Relaxed structures from a DFT study of gaseous OsOCl3; name: trichlorooxoosmium

They can include metastable forms and fragments. An ion may have rearranged or come apart. Learned potentials proposed many of the starting structures.

The neutral form of OsOCl3 (3 Cl, 1 O and 1 Os atoms, doublet), relaxed in ωB97X-D3(BJ):
5
pbc="F F F"
Os -0.257 -0.125 -0.101
O -1.818 -0.538 0.256
Cl 0.737 0.834 1.655
Cl 0.095 1.575 -1.485
Cl 1.243 -1.745 -0.325

The cation of OsOCl3 (3 Cl, 1 O and 1 Os atoms, charge +1, triplet), relaxed in ωB97X-D3(BJ):
5
pbc="F F F"
Os -0.185 -0.054 0.029
O -1.748 -0.511 0.271
Cl 0.735 0.865 1.755
Cl 0.066 1.387 -1.562
Cl 1.131 -1.687 -0.493

The anion of OsOCl3 (3 Cl, 1 O and 1 Os atoms, charge -1, singlet), relaxed in ωB97X-D3(BJ):
5
pbc="F F F"
Os -0.319 -0.102 0.019
O -1.906 -0.615 0.117
Cl 0.661 0.847 1.876
Cl 0.241 1.51 -1.529
Cl 1.323 -1.64 -0.484
